Relaxed structures from a DFT study of interstitial H near the interface of amorphous SiO2 on amorphous InGaZnO4 (model 2)

They can include metastable forms and reference structures, such as a clean host or a free molecule. Learned potentials proposed many of the starting structures, and made any amorphous part.

A periodic cell (Ga20HIn20O150Si35Zn20, net moment 1 μB), relaxed in r2SCAN:
246
Lattice="11 0 0 0 11 0 0 0 26.7144" pbc="T T T"
In 0.025 9.045 0.082
O 3.511 9.03 0.14
O 7.024 1.536 0.208
Zn 9.041 1.151 0.254
In 8.501 5.972 0.274
O 7.294 4.078 0.484
Zn 10.701 3.529 0.649
O 6.701 6.982 0.729
O 6.826 9.609 0.879
O 9.759 10.519 1
Ga 2.58 10.521 1.116
O 9.69 7.737 1.232
Zn 2.651 7.547 1.251
Zn 6.074 0.404 1.426
O 3.949 6.22 1.671
O 4.257 0.011 1.817
O 9.518 2.4 1.792
Zn 2.342 2.538 1.758
O 1.442 9.172 1.805
O 1.012 4.053 2.022
O 1.63 0.832 2.158
O 9.106 5.306 2.182
In 8.475 9.216 2.282
Zn 10.569 0.72 2.464
Zn 10.673 6.587 2.465
In 7.872 3.426 2.58
In 5.694 6.647 2.606
O 3.594 3.333 2.9
O 1.482 6.832 2.932
O 6.562 1.864 3.196
In 2.828 5.221 3.189
O 7.464 7.611 3.444
Ga 4.534 10.21 3.485
O 8.926 10.809 3.537
O 6.723 5.026 3.631
Ga 1.62 8.579 3.652
O 3.52 8.702 3.693
O 6.358 10.167 3.707
In 0.04 3.614 3.824
Ga 8.461 5.943 3.92
Zn 4.796 2.352 4.002
O 0.146 1.628 4.235
Zn 1.902 0.818 4.291
Ga 7.34 0.64 4.448
O 9.103 4.048 4.429
O 4.42 6.227 4.418
O 3.848 0.598 4.493
O 10.038 6.748 4.461
O 0.904 10.005 4.618
O 1.552 4.629 5.066
Zn 6.881 8.652 5.111
Zn 10.072 0.091 5.156
Ga 5.704 5.11 5.336
Ga 3.704 7.687 5.463
O 1.784 7.766 5.547
O 8.617 1.351 5.633
O 4.559 3.593 5.574
O 5.022 8.998 5.935
Ga 2.757 3.591 6.126
In 0.238 6.319 6.15
O 6.653 6.714 6.096
O 8.293 9.566 6.088
O 6.17 0.95 6.185
O 2.337 1.776 6.268
In 9.027 3.239 6.443
O 7.014 4.209 6.416
In 4.292 0.06 6.512
Ga 1.074 9.466 6.469
O 10.966 10.959 6.932
O 3.988 6.65 7.033
O 9.532 5.296 7.142
Zn 7.855 0.38 7.285
Zn 6.133 2.665 7.269
Ga 7.714 5.781 7.327
O 2.681 9.867 7.257
Ga 0.877 1.468 7.421
O 10.885 3.011 7.434
O 10.856 8.302 7.444
Zn 5.573 7.742 7.479
Ga 9.036 8.826 7.569
O 2.809 4.094 7.884
O 8.026 2.251 8.133
O 1.068 6.081 8.199
Ga 2.97 5.93 8.361
O 8.175 7.398 8.353
O 4.421 0.612 8.572
Zn 0.011 4.486 8.703
O 8.366 10.118 8.774
Zn 3.335 2.487 8.86
O 5.397 3.046 9.007
O 5.412 8.74 9.037
O 1.663 1.411 9.089
O 7.172 5.235 9.073
Ga 0.657 7.804 9.23
In 3.53 9.706 9.168
O 2.572 7.74 9.55
Ga 8.588 2.69 9.813
O 4.146 5.728 9.818
Ga 8.701 6.163 9.811
Ga 5.638 4.629 9.923
O 0.5 9.563 10.028
Zn 9.833 10.563 10.001
O 9.95 1.497 10.163
O 9.474 4.374 10.159
O 10.318 7.056 10.235
In 7.033 8.942 10.282
In 5.256 1.323 10.432
Ga 0.683 1.986 10.511
O 3.668 2.629 10.842
O 1.029 3.81 10.818
O 7.345 2.15 11.104
Ga 3.683 7.081 11.12
O 3.494 10.6 11.051
O 7.874 7.118 11.177
O 6.095 10.609 11.318
O 8.736 9.736 11.514
Ga 2.73 3.918 11.644
In 1.567 10.116 11.731
O 5.885 4.731 11.759
Zn 10.568 4.677 11.906
O 5.291 7.852 11.854
O 0.898 1.099 12.094
O 2.958 5.691 12.229
In 9.655 7.943 12.237
O 2.703 8.273 12.28
In 7.652 0.4 12.416
Zn 6.911 3.381 12.672
In 4.407 9.643 12.739
In 6.679 6.411 12.761
O 10.769 6.297 12.858
Zn 1.454 7.054 13.161
O 0.299 9.063 13.3
O 2.597 3.417 13.422
O 6.183 1.818 13.482
O 8.072 4.735 13.531
O 10.34 3.464 13.606
O 8.156 7.583 13.828
O 2.437 10.505 13.792
O 8.98 0.736 13.857
In 0.956 2.103 13.878
In 3.464 5.09 14.24
O 5.588 10.455 14.206
O 5.278 6.227 14.412
Si 1.137 9.861 14.475
Si 9.172 4.098 14.567
Si 5.612 0.975 14.752
O 0.168 0.073 15
O 2.171 6.508 15.085
Si 9.528 10.989 15.143
O 4.16 1.531 15.238
O 8.964 9.503 15.339
O 8.296 3.035 15.432
Si 8.166 8.114 15.352
O 4.029 8.245 15.625
O 1.637 2.47 15.731
O 9.854 5.015 15.748
Si 5.3 7.243 15.707
O 6.606 8.148 15.816
O 1.437 8.927 15.754
O 6.6 1.141 16.046
Si 2.521 7.777 16.048
Si 3.165 2.418 16.123
O 3.881 3.99 16.137
O 9.195 0.793 16.5
Si 7.984 1.855 16.481
O 8.877 7.246 16.502
O 5.091 6.228 16.96
Si 9.395 5.839 17.066
Si 4.636 4.75 17.411
O 2.541 7.536 17.636
O 3.172 1.982 17.672
O 5.896 3.896 17.875
O 8.223 5.077 17.889
O 7.963 2.424 17.995
O 10.545 6.166 18.164
O 0.758 0.785 18.399
Si 7.392 3.837 18.491
O 3.597 4.84 18.623
Si 2.02 1.787 18.777
Si 2.568 7.931 19.2
O 1.371 3.185 19.269
O 9.874 9.786 19.258
O 2.991 9.463 19.486
Si 10.864 0.065 19.556
Si 10.845 6.555 19.712
O 1.12 7.538 19.784
O 2.892 1.1 19.965
O 3.638 7.045 20.011
O 7.378 3.87 20.108
Si 3.765 5.45 20.119
O 9.933 1.152 20.345
O 9.679 7.436 20.444
O 0.101 5.158 20.521
Si 2.56 10.629 20.537
Si 9.29 9.005 20.599
O 0.961 10.529 20.637
Si 1.235 3.997 20.662
O 5.226 5.206 20.691
O 2.632 4.747 21.021
O 7.696 9.066 20.964
Si 6.482 4.452 21.317
Si 9.395 0.608 21.782
O 0.967 2.893 21.812
O 9.815 9.994 21.836
O 7.77 0.567 21.866
O 3.195 10.536 21.993
O 7.322 5.564 22.136
Si 7.236 10.049 22.204
O 5.928 3.287 22.276
O 5.647 9.899 22.3
O 10.027 1.522 22.947
Si 4.413 10.643 23.025
Si 0.439 2.285 23.203
O 8.802 7.477 23.335
O 4.923 1.129 23.392
Si 8.242 5.976 23.37
O 9.513 5.013 23.469
Si 5.352 2.657 23.634
O 7.829 9.784 23.706
O 1.385 1.265 24.045
O 3.998 3.398 24.187
O 0.378 3.509 24.242
O 0.88 6.027 24.29
Si 8.861 8.733 24.387
O 3.914 9.932 24.374
Si 10.717 4.926 24.536
O 6.511 2.872 24.761
O 7.409 5.737 24.794
O 3.196 7.371 24.764
H 6.564 6.203 24.873
O 10.3 9.194 24.855
Si 2.038 6.398 25.374
O 5.572 8.282 25.446
Si 3.986 8.67 25.37
Si 1.238 1.293 25.68
Si 3.493 3.555 25.722
O 8.117 8.183 25.753
O 2.75 4.985 25.868
O 10.132 4.953 26.064
O 10.819 1.854 26.226
O 2.422 2.387 26.244
O 1.571 10.827 26.262
Si 6.42 2.977 26.39
O 1.296 7.169 26.578
Si 6.719 8.364 26.573
O 4.808 3.264 26.662

A periodic cell (Ga20HIn20O150Si35Zn20, charge -1), relaxed in r2SCAN:
246
Lattice="11 0 0 0 11 0 0 0 26.7144" pbc="T T T"
O 6.936 1.31 0.123
In 8.47 5.767 0.094
In 0.003 9.005 0.075
O 3.379 9.112 0.136
Zn 8.977 1.137 0.251
Zn 5.748 10.806 0.436
O 7.323 3.822 0.498
Zn 10.715 3.529 0.619
O 6.96 6.822 0.957
O 9.696 10.502 0.962
Ga 2.502 10.564 1.118
O 6.587 9.215 1.17
Zn 2.71 7.59 1.262
O 9.765 7.752 1.271
O 4.251 0.073 1.669
Zn 2.367 2.572 1.724
O 4.011 6.285 1.735
O 9.561 2.373 1.805
O 1.409 9.209 1.844
O 1.032 4.086 2.01
O 9.16 5.254 2.122
O 1.599 0.885 2.166
In 8.439 9.149 2.215
Zn 10.539 0.679 2.446
Zn 10.755 6.539 2.358
In 7.91 3.429 2.575
In 5.787 6.688 2.642
O 1.537 6.85 2.939
O 3.544 3.334 2.975
In 2.883 5.262 3.197
Ga 4.62 10.313 3.329
O 6.646 2.036 3.429
O 8.964 10.752 3.518
O 7.548 7.619 3.578
Ga 1.667 8.607 3.642
O 6.79 5.052 3.673
O 3.573 8.807 3.712
In 0.07 3.591 3.775
Ga 8.544 5.953 3.848
O 6.362 10.185 3.853
Zn 4.844 2.394 4.003
Zn 1.932 0.829 4.252
O 0.172 1.632 4.288
O 3.878 0.628 4.431
Ga 7.412 0.644 4.377
O 9.174 4.047 4.434
O 4.476 6.267 4.442
O 10.138 6.69 4.426
O 0.936 10.015 4.634
Zn 10.101 0.058 5.145
O 1.566 4.627 5.082
Zn 6.895 8.685 5.154
Ga 5.768 5.128 5.34
Ga 3.75 7.731 5.455
O 1.823 7.781 5.546
O 8.638 1.299 5.645
O 4.592 3.64 5.598
O 5.051 8.993 6.032
Ga 2.793 3.6 6.12
In 0.298 6.305 6.111
O 8.335 9.559 6.133
O 6.651 6.704 6.183
O 6.171 0.965 6.277
O 2.399 1.778 6.29
In 9.045 3.205 6.402
O 7.069 4.201 6.432
In 4.313 0.061 6.461
Ga 1.105 9.467 6.465
O 10.989 10.947 6.947
O 3.964 6.669 7.04
O 9.579 5.289 7.144
Zn 7.845 0.353 7.271
Zn 6.156 2.671 7.268
Ga 7.76 5.766 7.343
O 2.7 9.896 7.258
Ga 0.907 1.46 7.398
O 10.896 2.988 7.419
Zn 5.566 7.709 7.525
O 10.895 8.3 7.457
Ga 9.078 8.82 7.595
O 2.822 4.081 7.891
O 8.063 2.243 8.135
O 1.084 6.075 8.192
Ga 2.98 5.912 8.355
O 8.235 7.384 8.381
O 4.43 0.607 8.581
Zn 10.973 4.502 8.629
Zn 3.35 2.462 8.841
O 8.378 10.107 8.803
O 5.422 3.052 9.012
O 1.665 1.409 9.086
O 7.203 5.232 9.095
O 5.418 8.69 9.099
Ga 0.677 7.799 9.227
In 3.56 9.708 9.152
O 2.584 7.75 9.556
Ga 8.608 2.694 9.804
O 4.163 5.73 9.816
Ga 8.731 6.166 9.829
Ga 5.658 4.632 9.924
O 0.501 9.559 10.037
Zn 9.85 10.573 10.007
O 9.959 1.502 10.204
O 9.505 4.375 10.155
O 10.356 7.047 10.259
In 7.066 8.95 10.285
In 5.284 1.325 10.412
Ga 0.7 1.991 10.507
O 3.688 2.614 10.834
O 1.054 3.799 10.854
O 7.362 2.162 11.103
Ga 3.702 7.086 11.112
O 3.509 10.581 11.051
O 7.895 7.121 11.189
O 6.116 10.617 11.317
O 8.752 9.739 11.529
Ga 2.763 3.908 11.64
In 1.583 10.109 11.724
O 5.896 4.735 11.764
Zn 10.597 4.683 11.9
O 5.3 7.848 11.884
O 0.924 1.092 12.089
O 2.978 5.686 12.219
In 9.672 7.947 12.249
O 2.711 8.265 12.278
In 7.67 0.414 12.412
Zn 6.927 3.387 12.673
In 4.414 9.642 12.743
In 6.693 6.413 12.769
O 10.773 6.293 12.874
Zn 1.469 7.037 13.142
O 0.308 9.069 13.29
O 2.638 3.407 13.417
O 6.203 1.822 13.481
O 8.079 4.735 13.545
O 10.35 3.473 13.609
O 8.167 7.581 13.835
O 2.451 10.494 13.794
O 8.997 0.72 13.857
In 0.968 2.11 13.858
In 3.486 5.088 14.232
O 5.574 10.47 14.211
O 5.295 6.22 14.422
Si 1.147 9.856 14.472
Si 9.185 4.101 14.579
Si 5.616 0.99 14.753
O 0.183 0.068 15.003
O 2.171 6.495 15.048
Si 9.543 10.976 15.147
O 4.173 1.573 15.233
O 8.992 9.484 15.345
O 8.319 3.022 15.434
Si 8.165 8.11 15.359
O 4.021 8.231 15.616
O 1.632 2.497 15.706
Si 5.304 7.247 15.711
O 1.436 8.908 15.744
O 9.854 5.019 15.765
O 6.596 8.175 15.795
O 6.609 1.14 16.043
Si 2.513 7.75 16.029
Si 3.158 2.449 16.113
O 3.859 4.026 16.149
O 9.2 0.776 16.5
Si 7.996 1.847 16.487
O 8.829 7.223 16.517
O 5.111 6.242 16.97
Si 9.39 5.834 17.093
Si 4.667 4.755 17.416
O 3.139 1.998 17.649
O 2.524 7.456 17.604
O 5.94 3.873 17.77
O 8.25 5.049 17.933
O 7.982 2.403 18.003
O 10.54 6.202 18.171
O 0.69 0.855 18.382
Si 7.389 3.81 18.5
O 3.705 4.82 18.684
Si 1.976 1.826 18.753
O 1.385 3.248 19.245
Si 2.568 7.919 19.155
O 2.966 9.472 19.34
O 9.808 9.83 19.251
Si 10.814 0.099 19.542
Si 10.841 6.588 19.726
O 1.13 7.554 19.77
O 2.853 1.11 19.911
O 3.656 7.069 19.979
O 7.281 3.824 20.1
Si 3.82 5.481 20.169
O 9.911 1.188 20.355
O 9.686 7.484 20.447
Si 2.542 10.616 20.425
O 0.112 5.188 20.515
Si 9.267 9.046 20.621
O 0.947 10.508 20.552
Si 1.251 4.034 20.658
O 5.262 5.294 20.81
O 2.647 4.784 21.025
O 7.682 9.101 21.002
Si 6.474 4.403 21.385
Si 9.371 0.644 21.8
O 0.983 2.897 21.774
O 9.827 10.043 21.829
O 3.231 10.474 21.836
O 7.746 0.583 21.896
O 5.81 3.205 22.232
O 7.434 5.318 22.26
Si 7.224 10.058 22.273
O 5.638 9.866 22.396
O 10.014 1.593 22.934
Si 4.329 10.602 22.99
Si 0.448 2.322 23.185
O 8.539 7.448 23.346
O 4.796 1.092 23.378
O 9.779 5.221 23.393
Si 8.284 5.856 23.528
Si 5.278 2.603 23.619
O 7.871 9.84 23.744
O 1.349 1.257 24.029
O 3.95 3.372 24.196
O 0.486 3.547 24.214
O 1.143 6.037 24.277
O 3.606 9.923 24.25
Si 10.903 5.012 24.511
Si 8.686 8.627 24.46
O 6.447 2.747 24.737
O 7.641 5.484 24.928
O 3.434 7.405 24.87
O 10.172 8.968 24.913
Si 2.232 6.435 25.414
Si 4.018 8.86 25.397
O 5.601 9.312 25.625
Si 1.168 1.316 25.66
Si 3.499 3.532 25.741
O 7.877 8.121 25.784
O 2.881 5.004 25.96
O 10.347 4.995 26.056
O 10.74 1.88 26.173
H 5.32 7.187 26.242
O 2.358 2.409 26.254
O 1.467 10.859 26.279
Si 6.391 2.8 26.372
O 1.4 7.183 26.579
Si 6.452 8.091 26.614
O 4.789 3.126 26.673

A periodic cell (Ga20HIn20O150Si35Zn20, charge -1), relaxed in r2SCAN:
246
Lattice="11 0 0 0 11 0 0 0 26.7144" pbc="T T T"
In 8.241 5.643 0.073
In 0.001 9.131 0.082
O 3.537 9.135 0.106
O 7.151 1.534 0.232
Zn 9.103 1.293 0.251
Zn 10.77 3.663 0.633
O 7.154 3.97 0.713
O 6.707 6.967 0.722
Zn 5.941 0.273 0.86
O 6.778 9.535 0.915
O 9.786 10.667 1.005
Ga 2.603 10.597 1.101
Zn 2.678 7.635 1.206
O 9.795 7.991 1.391
Zn 2.435 2.628 1.689
O 3.942 6.312 1.696
O 4.304 0.107 1.762
O 1.506 9.252 1.807
O 9.665 2.545 1.9
O 1.095 4.156 2.017
O 9.103 5.417 2.093
O 1.696 0.93 2.173
In 8.467 9.323 2.276
Zn 10.626 0.778 2.448
Zn 10.683 6.646 2.373
In 7.867 3.442 2.598
In 5.73 6.664 2.57
O 1.473 6.9 2.949
O 3.579 3.393 2.97
In 2.814 5.294 3.176
Ga 4.607 10.313 3.428
O 6.618 2.031 3.457
O 7.455 7.673 3.453
Ga 1.657 8.648 3.622
O 8.95 10.882 3.561
In 0.007 3.612 3.702
O 6.752 5.106 3.67
O 3.56 8.816 3.723
Ga 8.488 6.023 3.828
O 6.389 10.206 3.797
Zn 4.827 2.439 4.031
Zn 1.956 0.872 4.255
O 0.2 1.673 4.279
O 9.141 4.108 4.42
O 4.431 6.285 4.421
O 3.89 0.656 4.488
Ga 7.378 0.684 4.472
O 10.038 6.788 4.472
O 0.941 10.052 4.62
Zn 10.122 0.143 5.145
O 1.52 4.653 5.075
Zn 6.879 8.684 5.118
Ga 5.726 5.17 5.334
Ga 3.723 7.742 5.453
O 4.567 3.671 5.627
O 1.799 7.806 5.554
O 8.651 1.354 5.694
O 5.032 9.025 6.002
Ga 2.753 3.642 6.126
In 0.262 6.33 6.097
O 8.285 9.582 6.123
O 6.643 6.749 6.153
O 6.182 0.971 6.273
O 2.387 1.814 6.31
In 9.039 3.268 6.411
O 7.043 4.242 6.42
In 4.304 0.082 6.507
Ga 1.093 9.486 6.458
O 10.988 10.975 6.938
O 3.964 6.687 7.039
O 9.553 5.318 7.163
Zn 7.865 0.399 7.309
Zn 6.146 2.707 7.258
Ga 7.732 5.804 7.336
O 2.685 9.905 7.274
Ga 0.896 1.488 7.414
O 10.878 3.012 7.443
Zn 5.557 7.755 7.506
O 10.867 8.328 7.451
Ga 9.049 8.841 7.577
O 2.794 4.115 7.902
O 8.039 2.287 8.15
O 1.06 6.101 8.182
Ga 2.964 5.95 8.361
O 8.2 7.416 8.386
O 4.42 0.608 8.601
Zn 10.97 4.523 8.65
O 8.372 10.127 8.801
Zn 3.335 2.494 8.85
O 5.401 3.063 9.006
O 1.66 1.424 9.098
O 7.183 5.253 9.085
O 5.401 8.708 9.095
Ga 0.65 7.809 9.217
In 3.531 9.708 9.175
O 2.564 7.74 9.559
Ga 8.598 2.694 9.824
O 4.155 5.741 9.819
Ga 8.711 6.17 9.828
Ga 5.646 4.641 9.922
O 0.494 9.565 10.037
Zn 9.835 10.567 10.025
O 9.947 1.497 10.209
O 9.482 4.378 10.175
O 10.329 7.059 10.253
In 7.056 8.947 10.278
In 5.288 1.333 10.413
Ga 0.688 1.972 10.529
O 3.686 2.612 10.842
O 1.031 3.782 10.877
O 7.35 2.14 11.12
Ga 3.685 7.065 11.131
O 3.478 10.562 11.076
O 7.873 7.114 11.198
O 6.092 10.609 11.316
O 8.731 9.727 11.533
Ga 2.738 3.879 11.661
In 1.555 10.082 11.749
O 5.902 4.721 11.761
Zn 10.558 4.638 11.932
O 5.278 7.832 11.904
O 0.905 1.071 12.113
O 2.98 5.649 12.242
In 9.65 7.928 12.259
O 2.681 8.233 12.287
In 7.635 0.381 12.445
Zn 6.913 3.368 12.686
In 6.677 6.397 12.781
In 4.392 9.622 12.757
O 10.748 6.266 12.871
Zn 1.46 6.971 13.134
O 0.274 9.047 13.297
O 2.618 3.36 13.433
O 6.194 1.812 13.518
O 10.333 3.423 13.645
O 8.068 4.697 13.574
O 2.425 10.45 13.824
O 8.961 0.657 13.899
In 0.961 2.065 13.903
O 8.147 7.562 13.851
O 5.595 10.444 14.204
In 3.489 5.017 14.26
O 5.285 6.165 14.438
Si 1.117 9.805 14.494
Si 9.166 4.055 14.613
Si 5.618 0.956 14.779
O 0.159 0.015 15.041
O 2.147 6.419 15.03
Si 9.517 10.928 15.193
O 4.16 1.496 15.259
Si 8.13 8.068 15.385
O 8.973 9.433 15.409
O 8.302 2.988 15.486
O 3.986 8.162 15.63
Si 5.279 7.19 15.729
O 1.402 8.827 15.746
O 1.646 2.439 15.75
O 9.841 4.978 15.789
O 6.556 8.141 15.8
Si 2.477 7.665 16.024
O 6.596 1.106 16.08
Si 3.168 2.371 16.167
O 3.888 3.941 16.181
O 9.183 0.741 16.541
Si 7.979 1.814 16.543
O 8.753 7.148 16.539
O 5.099 6.18 16.987
Si 9.37 5.785 17.118
Si 4.667 4.694 17.454
O 2.481 7.316 17.585
O 3.168 1.899 17.701
O 5.947 3.852 17.869
O 8.279 4.985 18.006
O 7.962 2.356 18.066
O 10.543 6.193 18.152
O 0.721 0.756 18.376
Si 7.397 3.768 18.596
O 3.664 4.736 18.691
Si 2.006 1.704 18.806
Si 2.578 7.793 19.129
O 9.751 9.793 19.236
O 1.408 3.127 19.285
O 2.958 9.354 19.253
Si 10.819 0.01 19.518
Si 10.833 6.519 19.722
O 1.169 7.415 19.802
O 3.707 6.984 19.945
O 2.842 0.941 19.974
O 7.305 3.8 20.202
Si 3.784 5.392 20.179
O 10.003 1.138 20.367
O 9.698 7.443 20.438
Si 2.516 10.417 20.41
O 0.035 5.084 20.473
O 0.921 10.318 20.492
Si 9.262 8.997 20.618
Si 1.208 3.968 20.657
O 5.177 5.098 20.864
O 2.563 4.781 21.021
O 7.681 9.06 21.008
Si 6.479 4.389 21.488
O 7.803 0.576 21.842
Si 9.427 0.602 21.799
O 0.965 2.865 21.802
O 9.835 9.987 21.829
O 3.144 10.063 21.827
O 7.331 5.534 22.22
Si 7.244 10.077 22.237
O 5.658 9.976 22.325
O 6.003 3.223 22.488
O 4.355 1.184 22.809
Si 4.266 10.581 22.86
O 10.054 1.514 22.969
Si 0.449 2.315 23.221
O 9.56 5.082 23.427
O 8.796 7.506 23.351
Si 8.21 5.991 23.504
Si 5.066 2.43 23.554
O 7.866 9.833 23.718
O 1.408 1.319 24.075
O 3.85 3.412 24.079
O 0.409 3.566 24.218
O 0.898 6.096 24.275
O 3.887 10.022 24.32
Si 8.882 8.753 24.396
Si 10.734 4.988 24.507
O 5.864 1.917 24.843
O 3.197 7.468 24.751
O 10.333 9.241 24.84
O 7.451 5.809 24.886
H 7.553 3.423 25.219
Si 4.009 8.762 25.329
Si 2.049 6.479 25.355
O 5.592 8.416 25.429
Si 1.29 1.397 25.705
Si 3.551 3.663 25.653
O 2.766 5.072 25.842
O 8.18 8.294 25.804
O 10.182 5 26.053
Si 6.518 2.911 26.155
O 10.882 1.973 26.264
O 2.493 2.477 26.275
O 1.585 10.923 26.284
O 4.923 3.493 26.494
Si 6.747 8.318 26.536
O 1.311 7.244 26.575

A periodic cell (Ga20HIn20O150Si35Zn20, charge -1), relaxed in r2SCAN:
246
Lattice="11 0 0 0 11 0 0 0 26.7144" pbc="T T T"
In 8.181 5.514 0.03
O 5.182 1.847 0.101
H 4.394 4.184 0.092
O 3.475 9.028 0.089
In 10.933 9.009 0.14
O 7.225 3.648 0.527
Zn 10.814 3.626 0.602
Zn 5.771 0.124 0.694
O 6.642 6.795 0.726
O 6.645 9.396 0.903
Ga 2.573 10.543 1.122
O 9.884 10.563 1.07
Zn 2.611 7.56 1.174
O 9.667 7.9 1.416
Zn 2.522 2.565 1.664
O 3.885 6.258 1.695
O 1.472 9.194 1.811
O 4.24 10.87 1.845
O 9.772 2.523 1.923
O 1.129 4.12 1.996
O 8.993 5.304 2.04
O 1.685 0.914 2.174
In 8.371 9.301 2.267
Zn 10.598 6.609 2.418
Zn 10.617 0.736 2.477
In 7.93 3.343 2.573
In 5.66 6.63 2.603
O 1.416 6.845 2.932
O 3.597 3.354 2.985
In 2.765 5.236 3.181
O 6.644 1.982 3.439
O 7.4 7.601 3.449
Ga 4.602 10.195 3.486
O 8.933 10.838 3.548
O 6.709 5.014 3.627
Ga 1.636 8.582 3.623
In 0.011 3.52 3.653
Ga 8.423 5.941 3.802
O 3.532 8.707 3.775
O 6.401 10.133 3.812
Zn 4.842 2.365 4.007
Zn 1.963 0.812 4.238
O 0.206 1.611 4.325
O 9.143 4.048 4.392
O 4.401 6.204 4.436
O 9.984 6.705 4.439
O 3.895 0.591 4.501
Ga 7.374 0.628 4.472
O 0.932 9.99 4.623
Zn 10.11 0.07 5.147
O 1.513 4.595 5.061
Zn 6.882 8.621 5.135
Ga 5.718 5.091 5.313
Ga 3.702 7.68 5.472
O 4.577 3.589 5.638
O 1.764 7.733 5.563
O 8.652 1.3 5.692
O 5.025 8.977 6
Ga 2.753 3.587 6.11
In 0.238 6.27 6.075
O 6.626 6.69 6.134
O 8.304 9.533 6.104
O 6.184 0.924 6.268
O 2.392 1.764 6.322
In 9.045 3.218 6.387
O 7.053 4.194 6.397
In 4.298 0.046 6.513
Ga 1.086 9.436 6.461
O 10.984 10.926 6.947
O 9.554 5.276 7.134
O 3.957 6.657 7.059
Zn 6.132 2.672 7.243
Zn 7.86 0.37 7.31
Ga 7.729 5.757 7.313
O 2.682 9.852 7.27
Ga 0.888 1.447 7.405
O 10.871 2.973 7.442
Zn 5.559 7.714 7.503
O 10.86 8.291 7.459
Ga 9.049 8.809 7.572
O 2.78 4.081 7.883
O 8.031 2.263 8.137
O 1.054 6.074 8.191
Ga 2.946 5.905 8.36
O 8.197 7.373 8.35
O 4.409 0.591 8.595
Zn 10.969 4.493 8.637
Zn 3.318 2.467 8.838
O 8.365 10.096 8.792
O 5.387 3.047 8.991
O 1.645 1.398 9.098
O 7.168 5.228 9.069
O 5.402 8.695 9.079
Ga 0.644 7.788 9.219
In 3.531 9.688 9.17
O 2.554 7.737 9.575
Ga 8.588 2.696 9.804
O 4.121 5.713 9.829
Ga 8.693 6.162 9.809
Ga 5.628 4.627 9.91
O 0.475 9.545 10.049
Zn 9.831 10.568 10.005
O 9.935 1.498 10.204
O 9.477 4.377 10.155
O 10.316 7.044 10.248
In 7.035 8.954 10.284
In 5.267 1.333 10.41
Ga 0.676 1.986 10.516
O 3.671 2.619 10.834
O 1.033 3.797 10.856
O 7.338 2.159 11.1
Ga 3.668 7.077 11.127
O 3.484 10.571 11.062
O 7.866 7.124 11.172
O 6.091 10.622 11.313
O 8.725 9.741 11.525
Ga 2.742 3.907 11.647
O 5.888 4.734 11.748
In 1.558 10.107 11.731
Zn 10.575 4.685 11.898
O 5.274 7.851 11.876
O 0.902 1.094 12.1
O 2.955 5.681 12.242
In 9.654 7.946 12.23
O 2.689 8.261 12.302
In 7.645 0.411 12.417
Zn 6.916 3.391 12.666
In 6.673 6.415 12.756
In 4.391 9.64 12.756
O 10.759 6.298 12.869
Zn 1.449 7.038 13.173
O 0.279 9.074 13.296
O 2.621 3.4 13.425
O 6.186 1.835 13.487
O 8.074 4.742 13.528
O 10.344 3.474 13.618
O 8.15 7.593 13.82
O 2.427 10.5 13.801
O 8.976 0.751 13.855
In 0.96 2.107 13.878
O 5.595 10.47 14.198
In 3.462 5.078 14.253
O 5.276 6.216 14.407
Si 1.12 9.86 14.475
Si 9.174 4.113 14.573
Si 5.615 0.988 14.754
O 0.157 0.074 15.007
Si 9.515 0.005 15.147
O 2.164 6.49 15.098
O 4.157 1.529 15.234
Si 8.15 8.126 15.343
O 8.941 9.52 15.334
O 8.295 3.054 15.441
O 4.014 8.24 15.595
O 1.642 2.478 15.73
Si 5.289 7.243 15.694
O 1.417 8.909 15.742
O 9.848 5.039 15.75
O 6.585 8.162 15.791
Si 2.511 7.772 16.046
O 6.597 1.162 16.051
Si 3.169 2.415 16.131
O 3.893 3.983 16.145
O 9.185 0.811 16.501
Si 7.979 1.881 16.499
O 8.848 7.257 16.495
O 5.089 6.234 16.948
Si 9.386 5.861 17.073
Si 4.642 4.758 17.421
O 2.551 7.559 17.633
O 3.175 1.955 17.67
O 5.904 3.915 17.891
O 8.227 5.088 17.899
O 7.961 2.446 18.012
O 10.54 6.215 18.153
O 0.749 0.802 18.416
Si 7.395 3.86 18.533
O 3.591 4.864 18.615
Si 2.022 1.79 18.785
O 1.398 3.216 19.224
Si 2.578 7.951 19.203
O 9.861 9.817 19.28
O 3.007 9.481 19.485
Si 10.864 0.08 19.583
Si 10.841 6.585 19.712
O 1.129 7.554 19.777
O 2.886 1.108 19.979
O 3.654 7.064 20
O 7.385 3.91 20.142
Si 3.775 5.468 20.118
O 9.967 1.167 20.401
O 9.682 7.466 20.445
O 0.1 5.17 20.482
Si 1.242 4.019 20.624
Si 9.292 9.032 20.633
O 0.97 10.511 20.632
Si 2.566 10.632 20.554
O 5.23 5.201 20.666
O 2.624 4.782 21.006
O 7.702 9.126 20.979
Si 6.494 4.511 21.369
O 0.99 2.882 21.736
Si 9.466 0.616 21.855
O 9.85 9.993 21.872
O 7.847 0.607 21.959
O 3.171 10.519 22.018
O 7.282 5.655 22.163
O 5.651 10.074 22.246
Si 7.246 10.098 22.235
O 5.948 3.352 22.331
O 10.154 1.51 23.006
Si 4.408 10.749 23.021
Si 0.533 2.357 23.186
O 4.77 1.278 23.338
O 9.45 4.949 23.381
O 8.818 7.43 23.425
Si 8.16 5.939 23.494
Si 5.373 2.729 23.701
O 7.772 9.732 23.723
O 1.561 1.416 24.023
O 0.485 3.651 24.127
O 0.628 6.256 24.184
O 4.123 3.586 24.307
Si 10.649 4.978 24.442
Si 8.806 8.699 24.443
O 4.037 10.027 24.401
O 2.997 7.576 24.606
O 6.59 2.732 24.761
O 7.384 5.662 24.854
O 10.206 9.289 24.923
Si 1.834 6.609 25.209
Si 3.954 8.701 25.313
O 5.484 8.163 25.435
O 2.475 5.177 25.631
Si 1.43 1.439 25.655
Si 3.444 3.893 25.743
O 8.082 8.173 25.814
O 10.13 4.92 26.002
O 10.982 1.982 26.156
O 1.735 10.987 26.241
O 2.488 2.609 26.269
Si 6.622 2.385 26.359
O 1.194 7.289 26.527
Si 6.646 8.156 26.546
O 7.579 1.095 26.625
Zn 9.417 1.045 26.695
